Relaxed surfaces of GaB6 (C2/m)

Miller indices refer to the conventional cell with roughly a = 8.4 Å, b = 4.9 Å, c = 30.6 Å, beta = 97.3°. A slab's termination, or an adsorbate's site, needn't be the most stable one. Unless it was free, the lattice is the bulk crystal's, which may come from another functional.

A (001) slab (60 B and 10 Ga atoms), relaxed in r2SCAN:
70
Lattice="4.8791 0 0 -2.4286 4.2317 0 0 0 44.0734" pbc="T T F"
Ga 1.834 1.764 7.749
Ga -0.437 3.078 8.411
Ga 4.512 0.212 8.525
Ga 2.591 1.325 10.115
Ga -0.337 3.02 11.058
B 2.023 0.633 12.319
B 1.133 2.169 12.321
B 2.908 2.162 12.319
B 0.586 0.823 13.376
B 3.466 0.818 13.385
B 2.028 3.314 13.376
B -1.409 2.48 13.996
B 0.597 2.479 14.005
B -0.402 4.219 13.996
B 1.164 1.149 15.053
B 2.896 1.148 15.051
B 2.033 2.65 15.053
B 0.459 0.738 16.505
B 3.602 0.739 16.505
B 2.039 3.466 16.505
B -0.407 1.9 17.561
B -1.4 3.636 17.561
B 0.6 3.639 17.561
B 1.031 1.067 18.167
B 3.032 1.07 18.168
B 2.038 2.806 18.167
B -0.407 1.241 19.223
B -1.97 3.966 19.223
B 1.172 3.967 19.223
B -0.403 2.054 20.677
B -1.269 3.56 20.678
B 0.469 3.559 20.677
B 2.031 0.488 21.733
B 1.037 2.225 21.732
B 3.038 2.228 21.733
B -0.404 1.395 22.34
B -1.839 3.89 22.341
B 1.04 3.887 22.34
B -1.27 2.556 23.396
B 0.467 2.555 23.395
B -0.399 4.061 23.396
B 2.034 0.642 24.85
B 1.168 2.149 24.851
B 2.906 2.147 24.85
B 0.596 0.816 25.907
B 3.474 0.813 25.906
B 2.039 3.308 25.907
B -1.402 2.476 26.512
B 0.598 2.479 26.513
B -0.395 4.215 26.512
B 1.168 1.145 27.568
B 2.904 1.144 27.569
B 2.038 2.649 27.568
B 0.463 0.734 29.021
B 3.61 0.735 29.022
B 2.044 3.465 29.021
B -0.4 1.896 30.077
B -1.399 3.635 30.069
B 0.607 3.634 30.077
B 1.041 1.06 30.697
B 3.04 1.065 30.689
B 2.049 2.801 30.697
B -0.396 1.25 31.755
B -1.934 3.945 31.753
B 1.169 3.953 31.755
Ga -0.465 3.095 33.016
Ga 3.915 0.558 33.958
Ga 1.994 1.671 35.549
Ga -0.365 3.036 35.663
Ga 4.672 0.12 36.325

A (11-1) slab (180 B and 30 Ga atoms), relaxed in r2SCAN with the first 74 atoms held:
210
Lattice="4.8791 0 0 1.6271 30.3746 0 0 0 26.5425" pbc="T T F"
Ga 3.504 2.546 11.125
B 4.489 10.034 11.095
B 4.489 21.128 11.224
Ga 5.475 28.615 11.194
B 4.492 6.918 11.447
B 3.051 20.084 11.462
B 5.929 20.085 11.459
B 4.49 11.734 11.65
B 1.182 16.968 11.577
B 2.919 16.969 11.576
Ga 2.039 4.697 11.842
B 2.052 23.678 11.824
B 3.622 18.446 11.893
B 5.36 18.446 11.892
Ga 2.299 0.352 11.961
B 4.493 8.634 12.001
B 3.49 15.33 12.007
B 5.491 15.329 12.009
B 1.046 7.59 12.238
B 3.059 7.592 12.239
B 2.052 14.286 12.246
B 2.055 25.4 12.362
B 2.055 11.185 12.593
B 3.49 24.346 12.61
B 5.496 24.352 12.612
Ga 3.146 28.051 12.58
Ga 0.789 2.482 12.705
B 0.493 5.929 12.662
B 3.616 5.93 12.665
B 3.624 21.221 12.726
B 5.361 21.221 12.725
B 2.052 15.987 12.8
B 2.92 22.697 13.043
B 6.067 22.697 13.044
B 2.056 12.885 13.147
B 1.053 19.582 13.156
B 3.054 19.582 13.159
B 3.496 11.842 13.383
B 5.497 11.842 13.386
B 4.494 18.539 13.395
B 0.482 8.727 13.498
B 3.63 8.727 13.499
B 4.497 15.437 13.743
B 1.189 10.203 13.817
B 2.926 10.203 13.816
Ga 5.761 28.942 13.838
B 1.054 7.072 13.93
B 3.06 7.078 13.932
B 4.494 20.239 13.95
B 2.934 25.494 13.877
B 6.056 25.495 13.881
Ga 3.404 3.373 13.963
B 4.495 6.024 14.181
B 4.498 17.138 14.297
B 3.491 23.832 14.304
B 5.504 23.834 14.304
B 1.059 16.095 14.533
B 3.06 16.094 14.536
B 2.057 22.79 14.542
Ga 2.623 0.698 14.582
B 2.928 12.978 14.649
B 4.498 7.746 14.719
B 1.19 12.978 14.651
Ga 4.511 26.727 14.701
B 2.06 19.69 14.893
B 3.631 14.455 14.967
B 5.368 14.456 14.966
B 0.62 11.339 15.083
B 3.499 11.34 15.08
B 2.058 24.507 15.096
Ga 1.075 2.809 15.349
B 2.06 10.296 15.319
B 2.061 21.39 15.447
Ga 3.046 28.878 15.417
B 2.052 20.286 7.047
B 5.327 19.864 7.246
B 4.5 15.48 7.256
B 3.625 16.814 7.34
B 5.382 16.81 7.331
B 3.659 19.864 7.251
Ga 2.116 28.467 7.403
B 1.94 6.778 7.488
Ga 4.632 27.355 7.61
B 1.887 8.458 7.743
B 1.193 15.166 7.73
B 2.934 15.19 7.741
B 1.158 18.277 7.69
B 2.959 18.275 7.698
B 0.844 9.802 7.819
B 4.553 14.026 7.923
B 4.492 23.662 7.886
Ga 1.24 0.479 7.983
B 3.507 7.402 8.013
B 0.402 7.344 8.061
B 4.495 25.311 8.207
Ga 3.505 1.786 8.325
Ga 4.333 4.217 8.266
B 4.559 10.85 8.326
B 2.849 5.73 8.444
B 1.206 20.998 8.45
B 2.898 20.999 8.447
B 2.937 24.234 8.441
B 6.042 24.226 8.445
B 1.07 5.682 8.483
B 4.52 12.574 8.778
B 3.595 22.516 8.771
B 5.384 22.513 8.773
B 3.509 19.366 8.976
B 5.477 19.364 8.971
B 1.182 11.579 9.145
B 2.979 11.572 9.114
B 2.053 18.307 9.169
B 1.137 8.468 9.311
B 2.877 8.498 9.275
B 2.055 15.223 9.5
B 3.601 9.971 9.6
B 5.356 9.985 9.64
B 3.41 6.867 9.718
Ga 1.164 2.878 9.767
B 0.54 6.836 9.771
B 2.051 20.019 9.752
B 3.611 25.275 9.753
B 5.359 25.276 9.757
Ga 3.346 28.654 9.759
B 1.988 5.795 9.992
B 2.05 16.89 10.066
B 3.061 23.596 10.114
B 5.917 23.595 10.118
B 3.63 12.721 10.339
B 3.598 15.87 10.316
B 5.388 15.87 10.318
B 4.488 22.525 10.303
Ga 0.033 0.422 10.424
B 5.362 12.733 10.373
B 2.006 7.51 10.518
Ga 2.034 26.518 10.536
B 1.189 14.211 10.721
B 2.925 14.206 10.716
B 4.49 19.431 10.658
B 3.068 11.097 10.838
B 1.065 11.101 10.885
B 4.487 24.239 10.915
B 2.062 7.185 15.627
B 3.482 20.327 15.704
B 5.485 20.323 15.657
B 3.624 17.218 15.826
B 5.361 17.213 15.822
B 2.06 11.993 15.884
Ga 4.516 4.906 16.007
B 4.544 23.914 16.024
Ga 4.89 0.628 16.119
B 2.061 8.899 16.239
B 1.162 15.554 16.224
B 2.951 15.555 16.226
B 1.188 18.691 16.17
B 2.92 18.703 16.203
B 0.633 7.829 16.425
B 3.488 7.828 16.428
B 4.5 14.534 16.477
B 4.562 25.629 16.551
Ga 3.204 2.77 16.783
B 1.191 6.148 16.786
B 2.939 6.149 16.79
B 4.499 11.405 16.79
B 3.14 24.557 16.824
B 6.009 24.588 16.771
Ga 5.386 28.546 16.776
B 1.193 21.439 16.902
B 2.949 21.453 16.942
B 4.495 16.201 17.043
B 5.413 22.956 17.231
B 3.673 22.926 17.268
B 4.497 13.117 17.373
B 5.368 19.845 17.398
B 3.571 19.852 17.428
B 1.072 12.06 17.571
B 3.041 12.058 17.567
B 1.166 8.911 17.769
B 2.954 8.908 17.772
B 2.03 18.85 17.765
B 0.507 7.198 18.097
B 3.612 7.19 18.102
B 3.652 10.425 18.095
B 5.344 10.426 18.092
B 3.701 25.694 18.098
B 5.48 25.742 18.059
B 1.991 20.574 18.217
Ga 3.044 29.638 18.218
B 2.055 6.113 18.335
Ga 2.217 27.207 18.276
B 3.043 24.022 18.53
B 6.147 24.08 18.481
Ga 3.683 0.571 18.559
B 1.997 17.398 18.619
B 2.058 7.762 18.657
B 5.706 21.622 18.724
B 3.591 13.149 18.845
B 3.616 16.234 18.802
B 5.357 16.258 18.812
B 4.662 22.966 18.8
Ga 1.918 4.069 18.932
B 5.392 13.147 18.852
Ga 4.434 2.957 19.14
B 4.61 24.646 19.055
B 1.167 14.614 19.211
B 2.925 14.61 19.203
B 1.223 11.56 19.297
B 2.891 11.56 19.292
B 2.05 15.944 19.287
B 4.498 11.138 19.496

A (10-1) slab (180 B and 30 Ga atoms), relaxed in r2SCAN with the first 72 atoms held:
210
Lattice="4.89 0 0 0 30.5482 0 0 0 26.4195" pbc="T T F"
B 0 23.632 11.069
B 2.445 7.436 11.16
B 0 15.891 11.524
Ga 0 0.414 11.62
B 0.869 10.018 11.592
B 4.021 10.018 11.592
B 1.44 11.709 11.715
B 3.45 11.709 11.715
B 0 12.777 11.756
Ga 2.445 28.076 11.838
B 2.445 24.356 11.898
Ga 0 26.615 11.856
B 2.445 5.843 12.001
B 1.575 18.475 11.966
B 3.315 18.475 11.966
Ga 2.445 2.384 12.086
B 1.007 6.919 12.054
B 3.883 6.919 12.054
B 1.005 20.165 12.088
B 3.885 20.165 12.088
B 2.445 21.234 12.129
B 1.578 8.626 12.174
B 3.312 8.626 12.174
B 0 14.322 12.381
B 1.44 15.39 12.423
B 3.45 15.39 12.423
B 0.87 17.081 12.545
B 4.02 17.081 12.545
B 0 11.208 12.615
B 2.445 22.777 12.758
B 1.01 23.844 12.798
B 3.88 23.844 12.798
B 1.568 25.556 12.909
B 3.322 25.556 12.909
B 2.445 19.665 12.987
Ga 0 2.678 13.142
Ga 0 28.909 13.277
B 2.445 11.922 13.432
B 1.568 6.031 13.511
B 3.322 6.031 13.511
B 1.01 7.743 13.621
B 3.88 7.743 13.621
B 2.445 8.81 13.662
B 0 20.379 13.805
B 0.87 14.506 13.874
B 4.02 14.506 13.874
B 1.44 16.197 13.997
B 3.45 16.197 13.997
B 0 17.265 14.038
B 1.578 22.961 14.245
B 3.312 22.961 14.245
B 2.445 10.353 14.291
B 1.005 11.422 14.331
B 3.885 11.422 14.331
Ga 2.445 29.203 14.334
B 1.007 24.668 14.366
B 3.883 24.668 14.366
B 2.445 25.744 14.419
B 2.445 7.231 14.522
B 1.575 13.112 14.454
B 3.315 13.112 14.454
Ga 2.445 3.511 14.582
Ga 0 4.972 14.563
B 0 18.81 14.663
B 1.44 19.878 14.704
B 3.45 19.878 14.704
Ga 0 0.624 14.799
B 0.869 21.569 14.827
B 4.021 21.569 14.827
B 0 15.696 14.896
B 2.445 24.151 15.259
B 0 7.955 15.35
B 2.445 10.697 7.036
B 0 6.782 7.261
B 1.568 9.441 7.394
B 3.322 9.441 7.394
B 0.855 11.084 7.402
B 4.035 11.084 7.402
B 0 19.219 7.403
B 2.445 12.226 7.453
Ga 0 29.215 7.489
Ga 2.445 0.108 7.564
B 2.445 15.339 7.57
B 0.884 17.967 7.771
B 4.006 17.967 7.771
B 1.587 19.605 7.776
B 3.303 19.605 7.776
B 0 20.743 7.822
B 0 5.258 7.883
B 1.557 6.309 7.934
B 3.333 6.309 7.934
Ga 0 3.229 7.976
B 0.898 8.038 7.956
B 3.992 8.038 7.956
B 0 23.876 7.979
B 2.445 13.754 8.074
B 0.882 14.844 8.208
B 4.008 14.844 8.208
B 1.544 16.555 8.312
B 3.346 16.555 8.312
Ga 2.445 26.389 8.446
B 0 22.267 8.461
B 1.552 23.342 8.619
B 3.338 23.342 8.619
Ga 2.445 2.465 8.688
B 0.887 25.061 8.758
B 4.003 25.061 8.758
Ga 0 0.907 8.986
B 0 11.331 9.223
Ga 2.445 28.663 9.261
B 0.881 5.5 9.413
B 4.009 5.5 9.413
B 1.438 7.213 9.469
B 3.452 7.213 9.469
B 0 8.294 9.465
B 1.568 13.958 9.63
B 3.322 13.958 9.63
B 2.445 19.803 9.598
B 0.999 15.662 9.79
B 3.891 15.662 9.79
B 2.445 16.754 9.827
B 0.874 22.427 10.023
B 4.016 22.427 10.023
B 0 9.827 10.101
B 1.544 10.862 10.155
B 3.346 10.862 10.155
B 0.868 12.559 10.236
B 4.022 12.559 10.236
B 1.434 24.133 10.206
B 3.456 24.133 10.206
Ga 0 28.622 10.238
B 0 25.239 10.262
Ga 2.445 0.44 10.434
Ga 2.445 4.398 10.412
B 0 6.73 10.361
B 2.445 18.287 10.471
B 0.901 19.325 10.529
B 3.989 19.325 10.529
B 1.576 21.023 10.617
B 3.314 21.023 10.617
B 2.445 15.159 10.657
B 1.576 10.564 15.802
B 3.314 10.564 15.802
B 2.445 16.428 15.762
B 0.901 12.262 15.891
B 3.989 12.262 15.891
B 2.445 13.3 15.949
Ga 2.445 0.599 15.985
Ga 2.445 27.189 16.008
B 0 24.857 16.058
Ga 0 2.965 16.181
B 0 6.348 16.158
B 1.434 7.454 16.214
B 3.456 7.454 16.214
B 0.868 19.028 16.183
B 4.022 19.028 16.183
B 1.544 20.725 16.264
B 3.346 20.725 16.264
B 0 21.76 16.319
B 0.874 9.16 16.396
B 4.016 9.16 16.396
B 2.445 14.833 16.593
B 0.999 15.925 16.63
B 3.891 15.925 16.63
B 2.445 11.784 16.821
B 1.568 17.629 16.789
B 3.322 17.629 16.789
B 0 23.293 16.955
B 1.438 24.374 16.95
B 3.452 24.374 16.95
B 0.881 26.087 17.007
B 4.009 26.087 17.007
Ga 2.445 2.924 17.159
B 0 20.256 17.196
Ga 0 0.132 17.434
B 0.887 6.526 17.662
B 4.003 6.526 17.662
Ga 2.445 29.122 17.731
B 1.552 8.245 17.8
B 3.338 8.245 17.8
Ga 2.445 5.198 17.974
B 0 9.32 17.959
B 1.544 15.032 18.107
B 3.346 15.032 18.107
B 0.882 16.743 18.212
B 4.008 16.743 18.212
B 2.445 17.833 18.345
B 0 7.711 18.441
Ga 0 28.358 18.444
B 0.898 23.549 18.463
B 3.992 23.549 18.463
B 1.557 25.278 18.485
B 3.333 25.278 18.485
B 0 26.329 18.537
B 0 10.844 18.597
B 1.587 11.982 18.643
B 3.303 11.982 18.643
B 0.884 13.62 18.649
B 4.006 13.62 18.649
B 2.445 16.248 18.849
Ga 2.445 0.931 18.856
Ga 0 2.372 18.93
B 0 12.368 19.016
B 2.445 19.361 18.966
B 0.855 20.503 19.017
B 4.035 20.503 19.017
B 1.568 22.146 19.025
B 3.322 22.146 19.025
B 0 24.805 19.158
B 2.445 20.89 19.384

A (201) slab (300 B and 50 Ga atoms), relaxed in r2SCAN:
350
Lattice="4.89 0 0 -2.445 31.5981 0 0 0 33.8403" pbc="T T F"
B 0 21.612 7.218
B 2.445 24.614 7.22
B 2.445 26.2 7.173
B 0 20.036 7.309
B 2.445 17.112 7.39
Ga 2.445 4.233 7.523
B 2.445 15.535 7.492
B 0 12.622 7.594
B -0.902 25.347 7.624
B 0.902 25.347 7.624
B 0 11.047 7.685
B -1.524 20.827 7.673
B 1.524 20.827 7.673
B -0.922 16.334 7.844
B 0.922 16.334 7.844
Ga 0 30.86 7.759
Ga 0 3.1 7.87
B 2.445 6.304 7.954
B 2.445 7.956 7.968
Ga 0 0.509 8.121
B 1.525 11.851 8.052
B 3.365 11.851 8.052
B 0.888 7.297 8.402
B 4.001 7.297 8.402
Ga 0 28.341 8.447
B -0.891 22.348 8.49
B 0.891 22.348 8.49
B -1.57 23.882 8.502
B 1.57 23.882 8.502
B -1.547 26.822 8.489
B 1.547 26.822 8.489
B 1.554 17.867 8.646
B 3.336 17.867 8.646
B -0.877 19.398 8.629
B 0.877 19.398 8.629
B -0.89 13.389 8.843
B 0.89 13.389 8.843
B 1.568 14.918 8.82
B 3.322 14.918 8.82
B 0.878 10.436 9.023
B 4.012 10.436 9.023
B 1.555 8.895 9.084
B 3.334 8.895 9.084
Ga 2.445 29.635 9.131
B -1.002 25.359 9.415
B 1.002 25.359 9.415
B 1.566 6.007 9.474
B 3.324 6.007 9.474
B -1.44 20.909 9.464
B 1.44 20.909 9.464
B -1.006 16.441 9.635
B 1.006 16.441 9.635
B 1.438 11.972 9.843
B 3.452 11.972 9.843
B 0 21.868 9.922
B 2.445 26.311 9.916
Ga 2.445 0.461 10.045
Ga 0 4.602 9.999
B 2.445 24.522 9.954
B 2.445 17.404 10.081
B 0 20.088 10.061
B 1.017 7.575 10.169
B 3.873 7.575 10.169
B 2.445 15.628 10.244
B 0 12.945 10.286
Ga 0 2.059 10.408
B 0 11.165 10.458
B 2.445 8.568 10.563
Ga 0 29.38 10.737
B 2.445 6.783 10.813
B 0 24.807 11.029
B 2.445 20.371 11.107
B 0 23.011 11.143
B 0 15.937 11.287
B 2.445 18.581 11.266
B 2.445 11.54 11.513
B 0 14.145 11.465
B -1.438 23.966 11.623
B 1.438 23.966 11.623
B 2.445 9.768 11.716
B -1.005 19.549 11.724
B 1.005 19.549 11.724
B 0 7.188 11.797
Ga 2.445 1.985 11.949
B 1.439 15.127 11.916
B 3.451 15.127 11.916
Ga 2.445 26.882 11.926
Ga 2.445 29.619 11.854
B 0 5.41 11.962
B 1.006 10.736 12.151
B 3.884 10.736 12.151
B 1.43 6.369 12.415
B 3.46 6.369 12.415
B -1.577 21.039 12.534
B 1.577 21.039 12.534
B -0.872 25.455 12.476
B 0.872 25.455 12.476
B -0.869 22.55 12.573
B 0.869 22.55 12.573
B -0.869 16.632 12.704
B 0.869 16.632 12.704
B 1.573 18.145 12.709
B 3.316 18.145 12.709
Ga 0 27.767 12.75
Ga 0 30.992 12.659
B 1.576 12.242 12.925
B 3.313 12.242 12.925
B -0.87 13.747 12.921
B 0.87 13.747 12.921
Ga 0 2.821 12.978
B 0.865 7.879 13.189
B 4.025 7.879 13.189
B 1.578 9.374 13.17
B 3.312 9.374 13.17
B 0.875 5.007 13.417
B 4.015 5.007 13.417
B -1.438 24.042 13.405
B 1.438 24.042 13.405
B -1.002 19.641 13.5
B 1.002 19.641 13.5
B 1.444 15.249 13.693
B 3.446 15.249 13.693
B 1.002 10.875 13.928
B 3.888 10.875 13.928
B 0 24.982 13.925
Ga 2.445 3.604 13.959
B 2.445 20.597 13.97
B 0 23.195 13.996
B 2.445 18.822 14.124
B 1.438 6.52 14.184
B 3.452 6.52 14.184
B 0 16.208 14.153
Ga 2.445 30.832 14.167
B 0 14.437 14.329
Ga 2.445 28.213 14.269
B 2.445 11.836 14.381
Ga 2.445 0.934 14.62
B 0 7.473 14.63
B 2.445 10.068 14.571
B 0 5.704 14.815
B 2.445 23.537 15.035
B 0 19.135 15.176
B 2.445 21.745 15.173
Ga 0 1.542 15.315
Ga 0 28.117 15.348
B 2.445 14.762 15.395
B 0 17.361 15.351
B 0 10.398 15.625
B 2.445 12.991 15.577
B -1.012 22.698 15.642
B 1.012 22.698 15.642
B 2.445 6.044 15.835
B 0 8.631 15.811
B 1.443 18.32 15.808
B 3.447 18.32 15.808
B 2.445 4.259 15.959
B -1.001 13.951 16.032
B 1.001 13.951 16.032
Ga 0 25.611 16.007
B 1.443 9.588 16.26
B 3.447 9.588 16.26
B 1.011 5.214 16.44
B 3.879 5.214 16.44
B -1.568 24.218 16.444
B 1.568 24.218 16.444
Ga 2.445 29.806 16.536
B -0.868 19.813 16.587
B 0.868 19.813 16.587
B -1.579 21.31 16.605
B 1.579 21.31 16.605
Ga 2.445 27.014 16.62
B 1.577 15.447 16.807
B 3.313 15.447 16.807
B -0.869 16.945 16.804
B 0.869 16.945 16.804
B 0.869 11.082 17.036
B 4.021 11.082 17.036
B 1.577 12.58 17.033
B 3.313 12.58 17.033
Ga 2.445 1.012 17.22
B 1.579 6.716 17.236
B 3.311 6.716 17.236
B 0.868 8.214 17.253
B 4.022 8.214 17.253
Ga 0 29.818 17.304
B 1.568 3.808 17.396
B 3.322 3.808 17.396
B -1.011 22.813 17.401
B 1.011 22.813 17.401
B 1.443 18.439 17.58
B 3.447 18.439 17.58
Ga 0 2.416 17.834
B -1.001 14.076 17.808
B 1.001 14.076 17.808
B 2.445 23.768 17.881
B 1.443 9.707 18.032
B 3.447 9.707 18.032
B 0 19.395 18.029
B 2.445 21.983 18.006
B 1.012 5.329 18.198
B 3.878 5.329 18.198
B 0 17.628 18.216
B 2.445 15.036 18.263
B 2.445 13.265 18.445
B 0 10.666 18.489
Ga 0 26.485 18.525
Ga 2.445 31.508 18.492
B 2.445 6.281 18.668
B 0 8.891 18.665
B 2.445 4.49 18.805
B 0 22.322 19.025
B 0 20.554 19.21
Ga 2.445 27.093 19.22
B 2.445 17.959 19.269
B 0 13.59 19.511
B 2.445 16.191 19.46
Ga 0 31.412 19.571
B 2.445 9.205 19.716
B 0 11.819 19.687
B -1.438 21.507 19.657
B 1.438 21.507 19.657
Ga 0 28.793 19.674
B 0 4.832 19.844
B 0 3.045 19.916
B 2.445 7.43 19.87
B -1.002 17.152 19.912
B 1.002 17.152 19.912
Ga 2.445 24.423 19.881
B 1.444 12.777 20.147
B 3.446 12.777 20.147
B 1.002 8.386 20.34
B 3.888 8.386 20.34
B 1.438 3.984 20.435
B 3.452 3.984 20.435
B -0.875 23.02 20.423
B 0.875 23.02 20.423
B 1.578 18.653 20.671
B 3.312 18.653 20.671
B -0.865 20.147 20.651
B 0.865 20.147 20.651
B -0.87 14.28 20.92
B 0.87 14.28 20.92
B 1.576 15.784 20.915
B 3.313 15.784 20.915
Ga 0 25.206 20.862
Ga 0 0.26 21.091
B 1.573 9.882 21.131
B 3.316 9.882 21.131
B -0.869 11.395 21.137
B 0.869 11.395 21.137
Ga 2.445 28.633 21.181
B 0.869 5.477 21.267
B 4.021 5.477 21.267
B 1.577 6.988 21.306
B 3.313 6.988 21.306
B 0.872 2.572 21.365
B 4.018 2.572 21.365
B -1.43 21.658 21.425
B 1.43 21.658 21.425
B -1.006 17.29 21.689
B 1.006 17.29 21.689
Ga 2.445 1.145 21.915
B 1.439 12.899 21.924
B 3.451 12.899 21.924
B 0 22.617 21.879
Ga 2.445 26.042 21.891
B 0 20.838 22.043
Ga 0 30.006 21.987
B 1.005 8.478 22.116
B 3.885 8.478 22.116
B 2.445 18.259 22.124
B 1.438 4.061 22.217
B 3.452 4.061 22.217
B 2.445 16.487 22.327
B 0 13.882 22.375
B 2.445 9.446 22.575
B 0 12.089 22.553
B 0 5.016 22.697
B 2.445 7.656 22.734
B 0 3.22 22.811
B 2.445 21.244 23.027
Ga 2.445 30.245 23.103
B 2.445 19.459 23.277
B 0 16.861 23.383
Ga 0 25.968 23.432
B 2.445 12.399 23.596
B 0 15.081 23.554
B -1.017 20.452 23.672
B 1.017 20.452 23.672
B 0 7.939 23.779
B 2.445 10.623 23.759
Ga 0 23.425 23.842
Ga 2.445 27.566 23.795
B 2.445 1.715 23.925
B 2.445 3.504 23.886
B 0 6.159 23.918
B 1.438 16.054 23.997
B 3.452 16.054 23.997
B 1.006 11.585 24.206
B 3.884 11.585 24.206
B 1.002 2.668 24.425
B 3.888 2.668 24.425
B 1.44 7.117 24.376
B 3.45 7.117 24.376
B -1.566 22.019 24.366
B 1.566 22.019 24.366
Ga 0 29.989 24.71
B -0.878 17.591 24.818
B 0.878 17.591 24.818
B 1.555 19.131 24.756
B 3.334 19.131 24.756
B 1.568 13.108 25.02
B 3.322 13.108 25.02
B -0.89 14.638 24.997
B 0.89 14.638 24.997
B 0.877 8.629 25.211
B 4.013 8.629 25.211
B 1.554 10.16 25.194
B 3.336 10.16 25.194
B 1.57 4.145 25.338
B 3.32 4.145 25.338
B 1.547 1.205 25.351
B 3.343 1.205 25.351
B 0.891 5.678 25.351
B 3.999 5.678 25.351
B -0.888 20.73 25.438
B 0.888 20.73 25.438
Ga 2.445 31.284 25.393
Ga 0 27.517 25.72
B 1.525 16.176 25.788
B 3.365 16.176 25.788
B 2.445 20.071 25.872
B 2.445 21.723 25.886
B 0.922 11.693 25.996
B 3.968 11.693 25.996
Ga 0 24.927 25.97
Ga 2.445 28.764 26.081
B 0.902 2.68 26.216
B 3.988 2.68 26.216
B 1.524 7.2 26.167
B 3.366 7.2 26.167
B 0 15.405 26.246
B 0 16.98 26.155
B 2.445 12.491 26.348
Ga 2.445 23.793 26.318
B 0 7.991 26.532
B 2.445 10.915 26.45
B 2.445 3.412 26.62
B 0 6.415 26.623
B 2.445 1.827 26.667
